Relaxed structures from a DFT study of AlEt3 adsorbed on amorphous SiO2 with 4.1 Si-CH3 per nm²

They can include metastable forms and reference structures, such as a clean host or a free molecule. Learned potentials proposed many of the starting structures, and made any amorphous part.

A slab (AlC12H39O54Si29), relaxed in r2SCAN+rVV10 with the first 34 atoms held:
135
Lattice="12.0481 0 0 -0.1842 12.0409 0 0 0 32" pbc="T T F"
H 6.495 8.504 5
H 1.397 2.37 5.221
H 5.891 4.253 5.189
H 11.44 11.547 5.236
O 0.269 11.591 5.618
O 0.771 2.226 5.933
O 8.161 3.645 6.092
H 10.633 4.226 6.212
Si 6.606 3.958 6.436
Si 6.571 8.685 6.449
Si 0.771 0.764 6.654
O 7.192 10.182 6.744
H 2.94 4.14 6.884
Si 9.444 3.98 7.027
O 5.941 2.668 7.147
O 7.549 7.546 7.092
O 5.076 8.57 7.086
O 2.237 0.405 7.21
O 6.488 5.182 7.481
O 9.145 0.083 7.704
O 11.695 0.874 7.784
O 9.067 5.368 7.81
O 3.884 10.753 7.875
O 9.703 2.679 7.951
Si 7.654 6.183 7.968
Si 7.948 10.878 8
Si 3.326 0.06 8.346
Si 10.2 1.178 8.301
Si 4.285 9.267 8.312
O 8.806 9.659 8.647
O 2.967 8.441 8.835
O 6.863 11.426 9.101
O 5.329 9.28 9.562
O 2.308 11.819 9.685
Si 2.994 4.306 8.335
O 2.997 5.901 8.479
O 4.471 1.163 8.66
Si 5.354 2.519 8.664
O 4.361 3.741 8.985
O 1.773 3.635 9.169
O 7.346 6.456 9.528
Si 2.852 7.03 9.595
O 6.516 2.632 9.803
O 10.333 1.082 9.902
Si 9.23 9.499 10.204
O 1.425 6.811 10.338
O 10.698 10.091 10.443
O 11.713 3.263 10.593
O 4.151 7.034 10.584
Si 1.283 3.342 10.689
O 9.068 7.984 10.711
Si 7.094 11.451 10.712
O 9.018 3.135 10.816
Si 10.44 2.327 10.939
Si 5.01 8.385 10.914
Si 7.565 2.416 11.021
Si 7.739 7.083 10.962
Si 2.042 0.328 11.133
O 7.891 0.842 11.07
O 8.197 10.357 11.093
O 1.987 1.958 11.209
O 0.372 11.846 11.407
O 6.45 7.948 11.506
O 1.668 4.595 11.68
Si 1.182 6.155 11.811
Si 11.45 10.618 11.773
O 5.876 11.192 11.754
O 4.036 9.244 11.884
O 8.113 5.986 12.062
O 0.289 9.336 12.201
O 2.862 11.683 12.217
O 10.725 1.763 12.411
O 7.041 2.754 12.523
O 11.74 6.196 12.46
O 1.968 7.216 12.784
Si 3.387 10.313 12.9
O 10.409 11.205 12.886
H 10.427 4.293 13.183
H 8.945 3.427 13.299
Si 1.155 8.545 13.318
Si 6.021 11.2 13.406
Si 10.288 0.664 13.523
Si 8.597 5.826 13.625
H 7.062 9.062 13.693
H 8.306 10.302 13.674
O 8.712 0.965 13.816
C 9.502 4.225 13.756
O 2.256 9.61 13.806
O 6.174 0.693 13.87
Si 7.32 1.832 13.878
Si 11.349 6.631 14.028
O 9.756 6.938 14.018
C 7.309 10.068 14.038
O 4.552 10.674 13.995
H 3.613 1.546 14.285
H 6.309 5.421 14.418
O 0.088 8.027 14.407
H 6.756 7.113 14.558
C 7.122 6.094 14.694
H 9.755 3.953 14.78
H 0.27 0.845 14.892
H -0.015 4.375 14.853
H 4.258 7.902 14.868
C 11.242 0.874 15.072
H 7.31 10.072 15.129
H 2.326 2.283 15.236
C -0.061 5.39 15.244
H 1.853 11.811 15.222
C 3.187 1.605 15.29
C 7.093 2.766 15.44
H 11.004 1.83 15.543
H 6.087 3.191 15.453
H 0.95 5.691 15.528
H 7.804 3.563 15.628
H 11.007 0.081 15.785
C 2.827 0.22 15.839
H 7.337 5.964 15.755
H 3.935 2.097 15.918
C 4.354 7.948 15.959
Al 4.056 10.888 16.024
H 11.387 5.378 16.156
H 5.416 8.104 16.176
H 7.149 2.05 16.263
H 4.102 6.951 16.336
H 6.484 11.945 16.295
H 2.437 8.882 16.358
C 3.497 9.068 16.562
H 2.358 0.333 16.828
C 5.762 11.399 16.909
H 6.285 10.488 17.232
H 3.591 9.025 17.657
H 5.142 1.149 17.88
C 5.612 0.2 18.154
H 6.492 0.437 18.761
H 4.723 11.725 18.814

A slab (AlC12H39O54Si29), relaxed in r2SCAN+rVV10 with the first 34 atoms held:
135
Lattice="12.0481 0 0 -0.1842 12.0409 0 0 0 32" pbc="T T F"
H 6.495 8.504 5
H 1.397 2.37 5.221
H 5.891 4.253 5.189
H 11.44 11.547 5.236
O 0.269 11.591 5.618
O 0.771 2.226 5.933
O 8.161 3.645 6.092
H 10.633 4.226 6.212
Si 6.606 3.958 6.436
Si 6.571 8.685 6.449
Si 0.771 0.764 6.654
O 7.192 10.182 6.744
H 2.94 4.14 6.884
Si 9.444 3.98 7.027
O 5.941 2.668 7.147
O 7.549 7.546 7.092
O 5.076 8.57 7.086
O 2.237 0.405 7.21
O 6.488 5.182 7.481
O 9.145 0.083 7.704
O 11.695 0.874 7.784
O 9.067 5.368 7.81
O 3.884 10.753 7.875
O 9.703 2.679 7.951
Si 7.654 6.183 7.968
Si 7.948 10.878 8
Si 3.326 0.06 8.346
Si 10.2 1.178 8.301
Si 4.285 9.267 8.312
O 8.806 9.659 8.647
O 2.967 8.441 8.835
O 6.863 11.426 9.101
O 5.329 9.28 9.562
O 2.308 11.819 9.685
Si 2.996 4.306 8.335
O 2.995 5.901 8.481
O 4.47 1.163 8.66
Si 5.356 2.518 8.666
O 4.364 3.743 8.985
O 1.776 3.635 9.171
O 7.344 6.452 9.529
Si 2.849 7.031 9.596
O 6.515 2.624 9.81
O 10.333 1.084 9.902
Si 9.229 9.493 10.203
O 1.422 6.815 10.34
O 10.7 10.078 10.436
O 11.712 3.264 10.589
O 4.147 7.034 10.585
Si 1.282 3.345 10.69
O 9.061 7.979 10.714
Si 7.098 11.452 10.71
O 9.017 3.136 10.818
Si 10.44 2.33 10.939
Si 5.002 8.387 10.912
Si 7.568 2.41 11.027
Si 7.73 7.081 10.965
Si 2.041 0.331 11.131
O 7.903 0.837 11.073
O 8.197 10.354 11.09
O 1.988 1.962 11.211
O 0.364 11.857 11.391
O 6.443 7.95 11.504
O 1.66 4.599 11.682
O 5.873 11.202 11.745
Si 1.174 6.16 11.813
Si 11.456 10.619 11.758
O 4.024 9.249 11.875
O 8.088 5.991 12.076
O 0.321 9.354 12.181
O 2.852 11.683 12.225
O 10.728 1.769 12.412
O 7.049 2.737 12.533
O 11.73 6.206 12.456
O 1.961 7.216 12.79
Si 3.388 10.314 12.905
O 10.41 11.201 12.868
H 10.403 4.314 13.205
H 8.92 3.453 13.312
Si 1.159 8.555 13.314
Si 6.034 11.191 13.396
Si 10.309 0.658 13.519
Si 8.575 5.85 13.641
H 7.101 9.054 13.573
H 8.326 10.306 13.651
O 8.741 0.97 13.844
C 9.478 4.246 13.777
O 2.263 9.609 13.82
O 6.2 0.674 13.887
Si 7.337 1.821 13.891
Si 11.331 6.655 14.019
O 9.739 6.965 14.006
C 7.327 10.04 13.984
O 4.568 10.665 13.984
O 0.066 8.056 14.385
H 6.288 5.475 14.459
H 6.761 7.161 14.628
H 3.137 0.994 14.678
C 7.115 6.133 14.731
H 0.335 0.711 14.817
H 9.727 3.967 14.799
H -0.044 4.406 14.875
C 11.32 0.825 15.039
H 4.163 8.024 15.121
H 7.315 9.976 15.072
C -0.08 5.428 15.248
H 11.177 1.801 15.508
C 7.082 2.751 15.452
H 6.072 3.167 15.452
H 0.934 5.729 15.52
H 7.784 3.551 15.657
H 11.053 0.058 15.768
C 3.062 0.976 15.77
H 7.348 5.975 15.785
H 1.759 11.158 15.908
H 2.251 1.659 16.048
Al 4.261 10.428 16.048
H 3.99 1.418 16.145
C 4.123 8.448 16.135
H 11.375 5.44 16.165
H 6.569 11.733 16.237
H 7.131 2.026 16.268
C 2.681 11.591 16.308
H 1.948 8.289 16.361
H 5.007 8.041 16.642
C 2.862 7.928 16.841
H 2.807 6.834 16.866
C 5.882 11.215 16.914
H 7.121 9.424 17.183
H 2.518 11.647 17.395
H 5.492 12.015 17.56
C 6.676 10.226 17.78
H 2.817 8.267 17.88
H 7.49 10.703 18.336
H 6.033 9.733 18.515

A slab (AlC12H39O54Si29), relaxed in r2SCAN+rVV10 with the first 34 atoms held:
135
Lattice="12.0481 0 0 -0.1842 12.0409 0 0 0 32" pbc="T T F"
H 6.495 8.504 5
H 1.397 2.37 5.221
H 5.891 4.253 5.189
H 11.44 11.547 5.236
O 0.269 11.591 5.618
O 0.771 2.226 5.933
O 8.161 3.645 6.092
H 10.633 4.226 6.212
Si 6.606 3.958 6.436
Si 6.571 8.685 6.449
Si 0.771 0.764 6.654
O 7.192 10.182 6.744
H 2.94 4.14 6.884
Si 9.444 3.98 7.027
O 5.941 2.668 7.147
O 7.549 7.546 7.092
O 5.076 8.57 7.086
O 2.237 0.405 7.21
O 6.488 5.182 7.481
O 9.145 0.083 7.704
O 11.695 0.874 7.784
O 9.067 5.368 7.81
O 3.884 10.753 7.875
O 9.703 2.679 7.951
Si 7.654 6.183 7.968
Si 7.948 10.878 8
Si 3.326 0.06 8.346
Si 10.2 1.178 8.301
Si 4.285 9.267 8.312
O 8.806 9.659 8.647
O 2.967 8.441 8.835
O 6.863 11.426 9.101
O 5.329 9.28 9.562
O 2.308 11.819 9.685
Si 2.998 4.306 8.335
O 3.004 5.901 8.479
O 4.471 1.162 8.66
Si 5.357 2.517 8.665
O 4.364 3.74 8.986
O 1.776 3.636 9.17
O 7.346 6.452 9.529
Si 2.85 7.03 9.594
O 6.518 2.625 9.806
O 10.336 1.085 9.902
Si 9.23 9.495 10.203
O 1.419 6.809 10.327
O 10.702 10.082 10.434
O 11.714 3.265 10.591
O 4.144 7.037 10.589
Si 1.284 3.345 10.69
O 9.065 7.981 10.711
Si 7.098 11.453 10.711
O 9.019 3.136 10.821
Si 10.443 2.329 10.941
Si 5.005 8.387 10.914
Si 7.569 2.411 11.024
Si 7.736 7.082 10.963
Si 2.044 0.33 11.132
O 7.907 0.839 11.067
O 8.195 10.352 11.091
O 1.988 1.96 11.21
O 0.371 11.85 11.402
O 6.446 7.947 11.503
O 1.665 4.6 11.68
Si 1.175 6.16 11.804
Si 11.453 10.618 11.761
O 5.878 11.21 11.754
O 4.038 9.251 11.886
O 8.104 5.992 12.072
O 0.304 9.347 12.195
O 2.864 11.685 12.22
O 10.733 1.767 12.414
O 7.041 2.739 12.526
O 11.735 6.203 12.455
O 1.964 7.224 12.77
Si 3.393 10.318 12.909
O 10.399 11.201 12.863
H 10.409 4.31 13.195
H 8.923 3.452 13.298
Si 1.162 8.553 13.316
Si 6.035 11.201 13.406
Si 10.298 0.656 13.515
H 7.109 9.067 13.545
Si 8.587 5.849 13.637
H 8.327 10.319 13.698
O 8.73 0.972 13.826
C 9.484 4.24 13.768
O 2.262 9.617 13.817
O 6.194 0.683 13.899
Si 7.332 1.831 13.889
Si 11.347 6.643 14.022
O 9.755 6.955 14.015
C 7.32 10.039 13.994
O 4.567 10.672 13.997
H 6.302 5.458 14.448
O 0.088 8.038 14.399
H 2.829 0.914 14.609
H 6.746 7.156 14.564
H 3.967 7.55 14.606
C 7.115 6.138 14.709
H 9.733 3.956 14.788
H 0.296 0.64 14.852
H -0.051 4.382 14.864
C 11.284 0.803 15.05
H 7.274 9.938 15.079
C -0.059 5.404 15.236
C 7.107 2.775 15.444
H 11.172 1.789 15.507
H 6.065 3.094 15.512
H 0.969 5.683 15.481
H 7.741 3.644 15.575
C 2.853 0.945 15.704
C 3.749 7.541 15.678
H 10.968 0.055 15.781
H 7.337 6.021 15.771
H 2.668 7.678 15.781
H 3.775 1.467 15.972
H 2.025 1.586 16.025
H 3.979 6.531 16.036
H 1.719 11.049 15.987
Al 4.3 10.563 16.072
H 11.419 5.427 16.168
H 7.285 2.083 16.27
H 5.599 8.418 16.35
C 2.618 11.578 16.319
C 4.521 8.626 16.431
H 6.764 11.591 16.366
H 5.682 0.61 16.913
C 5.798 11.597 16.881
H 2.504 11.679 17.408
H 4.319 8.519 17.507
H 6.378 10.069 18.34
C 6.004 11.096 18.323
H 5.067 11.096 18.89
H 6.713 11.707 18.89

A slab (AlC12H39O54Si29), relaxed in r2SCAN+rVV10 with the first 34 atoms held:
135
Lattice="12.0481 0 0 -0.1842 12.0409 0 0 0 32" pbc="T T F"
H 6.495 8.504 5
H 1.397 2.37 5.221
H 5.891 4.253 5.189
H 11.44 11.547 5.236
O 0.269 11.591 5.618
O 0.771 2.226 5.933
O 8.161 3.645 6.092
H 10.633 4.226 6.212
Si 6.606 3.958 6.436
Si 6.571 8.685 6.449
Si 0.771 0.764 6.654
O 7.192 10.182 6.744
H 2.94 4.14 6.884
Si 9.444 3.98 7.027
O 5.941 2.668 7.147
O 7.549 7.546 7.092
O 5.076 8.57 7.086
O 2.237 0.405 7.21
O 6.488 5.182 7.481
O 9.145 0.083 7.704
O 11.695 0.874 7.784
O 9.067 5.368 7.81
O 3.884 10.753 7.875
O 9.703 2.679 7.951
Si 7.654 6.183 7.968
Si 7.948 10.878 8
Si 3.326 0.06 8.346
Si 10.2 1.178 8.301
Si 4.285 9.267 8.312
O 8.806 9.659 8.647
O 2.967 8.441 8.835
O 6.863 11.426 9.101
O 5.329 9.28 9.562
O 2.308 11.819 9.685
Si 2.946 4.27 8.343
O 2.971 5.865 8.492
Si 5.346 2.515 8.65
O 4.479 1.15 8.653
O 4.31 3.7 9.004
O 1.701 3.585 9.155
O 7.335 6.44 9.532
Si 2.854 7.024 9.581
O 6.561 2.655 9.712
O 10.221 1.023 9.908
Si 9.189 9.514 10.232
O 1.418 6.822 10.303
O 10.703 9.952 10.511
O 4.148 7.03 10.57
O 11.673 3.046 10.72
Si 1.224 3.256 10.679
Si 7.073 11.53 10.708
O 8.98 8.01 10.752
O 9.012 3.125 10.915
Si 4.982 8.4 10.919
Si 10.342 2.176 11.048
Si 7.501 2.526 11.032
Si 7.678 7.077 10.975
Si 1.999 0.286 11.116
O 8.216 10.469 11.105
O 7.744 0.939 11.21
O 2.008 1.921 11.216
O 0.289 11.845 11.232
O 6.411 7.958 11.52
O 1.549 4.554 11.622
O 5.752 11.267 11.595
H 4.068 4.077 11.737
Si 1.128 6.123 11.735
Si 11.594 10.498 11.732
O 3.998 9.212 11.907
O 8.012 5.982 12.102
O 0.595 9.306 12.068
O 2.659 11.543 12.246
O 6.813 3.153 12.345
O 11.654 6.234 12.288
O 10.429 1.551 12.531
C 4.225 4.095 12.816
O 1.966 7.063 12.788
O 5.047 1.32 12.896
Si 3.378 10.272 12.96
O 10.776 11.012 13.036
H 4.565 5.103 13.069
Si 5.577 11.916 13.105
Si 5.487 2.851 13.28
H 3.267 3.926 13.308
Si 1.25 8.458 13.292
H 1.291 1.454 13.45
Si 11.01 0.504 13.657
H 9.43 3.884 13.74
Si 8.334 6.074 13.712
H 7.909 0.799 13.875
Si 11.284 6.617 13.859
O 9.713 6.944 13.931
O 2.361 9.445 13.929
O 4.546 10.904 13.867
H 7.749 11.09 13.851
C 7.123 11.957 14.076
C 0.658 1.013 14.216
H 7.036 8.071 14.206
H 5.998 6.656 14.348
O 0.057 7.985 14.276
H 7.84 3.742 14.445
C 8.706 4.387 14.386
H 11.544 4.276 14.613
C 6.998 7.037 14.559
H 1.197 0.167 14.65
O 10.068 0.543 14.957
H 0.543 1.763 15.004
H 0.916 5.262 14.975
C 11.87 5.256 14.961
C 5.731 2.799 15.143
H 6.889 11.925 15.141
H 4.954 2.079 15.436
H 6.673 2.307 15.407
H 9.139 4.486 15.386
H 7.14 7.05 15.642
H 4.62 4.594 15.685
H 6.361 4.779 15.815
C 5.542 4.077 15.96
H 11.527 5.391 15.988
Al 9.761 1.041 16.552
H 11.412 2.995 16.664
H 5.486 3.857 17.028
H 7.938 11.249 17.198
H 7.36 0.765 17.317
C 10.98 2.314 17.403
H 0.679 0.988 17.502
C 8.29 0.231 17.553
H 10.421 2.95 18.1
C 0.066 1.601 18.167
H 0.738 2.311 18.657
H 11.725 0.941 18.947
C 8.506 0.242 19.075
H 9.185 11.679 19.364
H 8.685 1.252 19.451
H 7.459 11.886 19.615

The free adsorbate (AlC6H15), relaxed in r2SCAN+rVV10:
22
AlC6H15
Al -0.302 -0.162 -0.359
C -1.179 2.617 -0.945
C -1.677 1.176 -0.783
H -1.99 3.321 -1.152
H -0.668 2.971 -0.046
H -0.461 2.704 -1.765
H -2.211 0.859 -1.688
H -2.444 1.132 0.003
C 0.353 -3.021 0.131
C -0.8 -2.05 -0.148
H 0.907 -2.741 1.03
H 0.011 -4.05 0.272
H 1.075 -3.032 -0.689
H -1.358 -2.372 -1.037
H -1.541 -2.109 0.662
C 1.648 0.779 1.521
C 1.534 0.42 0.025
H 0.959 1.582 1.801
H 1.418 -0.076 2.164
H 2.652 1.117 1.793
H 2.264 -0.359 -0.214
H 1.811 1.293 -0.575

A slab (C6H24O54Si29), relaxed in r2SCAN+rVV10 with the first 34 atoms held:
113
Lattice="12.0481 0 0 -0.1842 12.0409 0 0 0 28" pbc="T T F"
H 6.495 8.504 5
H 1.397 2.37 5.221
H 5.891 4.253 5.189
H 11.44 11.547 5.236
O 0.269 11.591 5.618
O 0.771 2.226 5.933
O 8.161 3.645 6.092
H 10.633 4.226 6.212
Si 6.606 3.958 6.436
Si 6.571 8.685 6.449
Si 0.771 0.764 6.654
O 7.192 10.182 6.744
H 2.94 4.14 6.884
Si 9.444 3.98 7.027
O 5.941 2.668 7.147
O 7.549 7.546 7.092
O 5.076 8.57 7.086
O 2.237 0.405 7.21
O 6.488 5.182 7.481
O 9.145 0.083 7.704
O 11.695 0.874 7.784
O 9.067 5.368 7.81
O 3.884 10.753 7.875
O 9.703 2.679 7.951
Si 7.654 6.183 7.968
Si 7.948 10.878 8
Si 3.326 0.06 8.346
Si 10.2 1.178 8.301
Si 4.285 9.267 8.312
O 8.806 9.659 8.647
O 2.967 8.441 8.835
O 6.863 11.426 9.101
O 5.329 9.28 9.562
O 2.308 11.819 9.685
Si 2.997 4.306 8.335
O 2.988 5.9 8.479
O 4.468 1.165 8.659
Si 5.356 2.518 8.666
O 4.366 3.745 8.985
O 1.779 3.63 9.172
O 7.331 6.455 9.527
Si 2.849 7.031 9.594
O 6.513 2.623 9.813
O 10.333 1.086 9.901
Si 9.224 9.485 10.203
O 1.422 6.817 10.339
O 10.703 10.048 10.439
O 11.709 3.271 10.583
O 4.148 7.028 10.581
Si 1.28 3.34 10.688
O 9.044 7.974 10.716
Si 7.104 11.454 10.711
O 9.017 3.141 10.821
Si 10.44 2.333 10.933
Si 4.982 8.397 10.916
Si 7.571 2.406 11.025
Si 7.706 7.088 10.963
Si 2.027 0.32 11.131
O 7.922 0.839 11.066
O 8.204 10.355 11.093
O 1.976 1.955 11.215
O 0.339 11.86 11.356
O 6.425 7.958 11.513
O 1.653 4.596 11.683
Si 11.458 10.612 11.749
O 5.884 11.217 11.743
Si 1.169 6.158 11.807
O 3.97 9.248 11.848
O 8.066 5.99 12.07
O 0.337 9.364 12.192
O 2.795 11.663 12.247
O 10.736 1.773 12.407
O 11.719 6.208 12.44
O 7.051 2.723 12.536
O 1.952 7.204 12.799
Si 3.384 10.306 12.931
O 10.415 11.196 12.864
H 10.398 4.315 13.174
H 8.92 3.446 13.294
Si 1.164 8.553 13.324
Si 5.997 11.186 13.405
Si 10.319 0.655 13.504
Si 8.569 5.842 13.624
H 7.113 9.07 13.703
H 8.319 10.345 13.713
O 8.758 0.971 13.848
C 9.478 4.242 13.754
O 6.21 0.668 13.927
Si 7.346 1.807 13.891
O 2.269 9.583 13.865
O 4.568 10.655 13.945
Si 11.322 6.653 14
O 9.729 6.957 14
C 7.317 10.085 14.045
O 0.058 8.046 14.385
H 6.3 5.423 14.454
H 6.731 7.124 14.595
C 7.107 6.106 14.72
H 0.354 0.705 14.785
H 9.738 3.964 14.774
H -0.053 4.397 14.84
C 11.342 0.822 15.02
H 7.289 10.091 15.137
C 11.956 5.414 15.225
H 11.202 1.798 15.489
C 7.118 2.746 15.455
H 6.102 3.144 15.485
H 0.922 5.71 15.503
H 7.811 3.559 15.639
H 11.079 0.053 15.75
H 7.347 5.968 15.776
H 11.357 5.413 16.138
H 7.207 2.026 16.273
